Relaxed structures: Pm-3m YbPd(110) on Fd-3m Ge(110)

3 cells of YbPd(110) on 2 of Ge(110), with [1-11] along [001]; the film is strained by −3.6% and −3.6% in the plane and +3.8% along its normal. The learned potential PET-MAD placed the film on the substrate, for up to three pairs of terminations. DFT then relaxed up to 6 Å on each side of the interface, with the rest of the substrate held and the rest of the film rigid, and the same atoms of each slab alone.

The interface (44 Ge, 4 H, 15 Pd and 15 Yb atoms), relaxed in r2SCAN+rVV10:
78
Lattice="0 5.658 0 -8.0016 0 0 0 0 48" pbc="T T F"
H -7.991 1.942 6.922
H -3.99 1.942 6.922
H -6 5.136 6.918
H -1.999 5.136 6.918
Ge -7.998 2.852 8.164
Ge -3.997 2.852 8.164
Ge -5.997 4.229 8.164
Ge -1.997 4.229 8.164
Ge -5.998 0.001 10.136
Ge -1.997 0.001 10.136
Ge -7.998 1.418 10.135
Ge -3.997 1.418 10.135
Ge -8 2.829 12.138
Ge -3.999 2.829 12.138
Ge -5.999 4.246 12.137
Ge -1.998 4.246 12.137
Ge -6.001 0 14.138
Ge -2 0 14.138
Ge -4.001 1.415 14.138
Ge 0 1.415 14.138
Ge -4.001 2.829 16.139
Ge 0 2.829 16.139
Ge -6.001 4.244 16.139
Ge -2 4.244 16.139
Ge -6.001 0 18.139
Ge -2 0 18.139
Ge -4.001 1.415 18.139
Ge 0 1.415 18.139
Ge -4.001 2.829 20.14
Ge 0 2.829 20.14
Ge -6.001 4.244 20.14
Ge -2 4.244 20.14
Ge -6.001 0 22.14
Ge -2 0 22.14
Ge -4.001 1.415 22.14
Ge 0 1.415 22.14
Ge -4.002 2.832 24.15
Ge -0.002 2.827 24.137
Ge -6.003 4.243 24.134
Ge -2.001 4.24 24.15
Ge -6 0.001 26.127
Ge -0.005 1.41 26.133
Ge -3.998 1.416 26.159
Ge -2.008 5.652 26.162
Ge -0.001 2.834 28.141
Ge -6.004 4.238 28.134
Ge -4.054 2.686 28.261
Ge -1.959 4.376 28.263
Yb -7.01 0.698 29.981
Yb -1.807 2.339 30.36
Yb -4.212 4.718 30.362
Pd -4.537 1.82 30.66
Pd -7.01 3.528 30.683
Pd -1.48 5.238 30.662
Pd -0.271 1.508 32.741
Pd -5.757 5.525 32.742
Pd -3.018 3.522 32.897
Yb -3.014 0.693 33.104
Yb -5.683 2.674 33.105
Yb -0.35 4.358 33.105
Yb -7.017 0.691 35.588
Pd -4.35 1.634 35.588
Yb -1.683 2.577 35.588
Pd -7.017 3.52 35.588
Yb -4.35 4.463 35.588
Pd -1.683 5.406 35.588
Yb -3.017 0.689 38.106
Yb -5.684 2.575 38.106
Yb -0.35 4.461 38.106
Pd -0.351 1.632 38.39
Pd -3.019 3.518 38.39
Pd -5.686 5.404 38.39
Pd -4.355 1.628 40.475
Pd -7.022 3.514 40.475
Pd -1.688 5.4 40.475
Yb -7.019 0.688 41.01
Yb -1.685 2.574 41.01
Yb -4.352 4.46 41.01

The strained slab of Pm-3m YbPd(110) alone (15 Pd and 15 Yb atoms), relaxed in r2SCAN+rVV10:
30
Lattice="0 5.658 0 -8.0016 0 0 0 0 24" pbc="T T F"
Yb -7.024 0.685 6.741
Yb -1.706 2.535 6.759
Yb -4.341 4.493 6.76
Pd -4.388 1.664 7.21
Pd -7.024 3.514 7.2
Pd -1.659 5.363 7.21
Pd -0.343 1.609 9.301
Pd -3.022 3.514 9.307
Pd -5.703 5.422 9.3
Yb -3.023 0.685 9.551
Yb -5.689 2.592 9.563
Yb -0.356 4.439 9.562
Yb -7.023 0.689 12.051
Pd -4.355 1.632 12.051
Yb -1.688 2.575 12.051
Pd -7.023 3.518 12.051
Yb -4.355 4.46 12.051
Pd -1.688 5.404 12.051
Yb -3.023 0.687 14.57
Yb -5.69 2.573 14.57
Yb -0.356 4.459 14.57
Pd -0.357 1.63 14.853
Pd -3.024 3.516 14.853
Pd -5.691 5.402 14.853
Pd -4.361 1.626 16.939
Pd -7.028 3.512 16.939
Pd -1.693 5.398 16.939
Yb -7.025 0.686 17.474
Yb -1.69 2.572 17.474
Yb -4.357 4.458 17.474
